Relaxed surfaces of VTe2 (P63/mmc)

Miller indices refer to the conventional cell with roughly a = 3.6 Å, c = 14.0 Å. A slab's termination, or an adsorbate's site, needn't be the most stable one. Unless it was free, the lattice is the bulk crystal's, which may come from another functional.

A (0001) slab (4 Te and 2 V atoms), relaxed in r2SCAN+rVV10:
6
Lattice="3.6075 0 0 -1.8038 3.1242 0 0 0 24.9917" pbc="T T F"
Te 0 2.083 7.279
V 1.804 1.041 9.011
Te 0 2.083 10.744
Te 1.804 1.041 14.248
V 0 2.083 15.98
Te 1.804 1.041 17.713
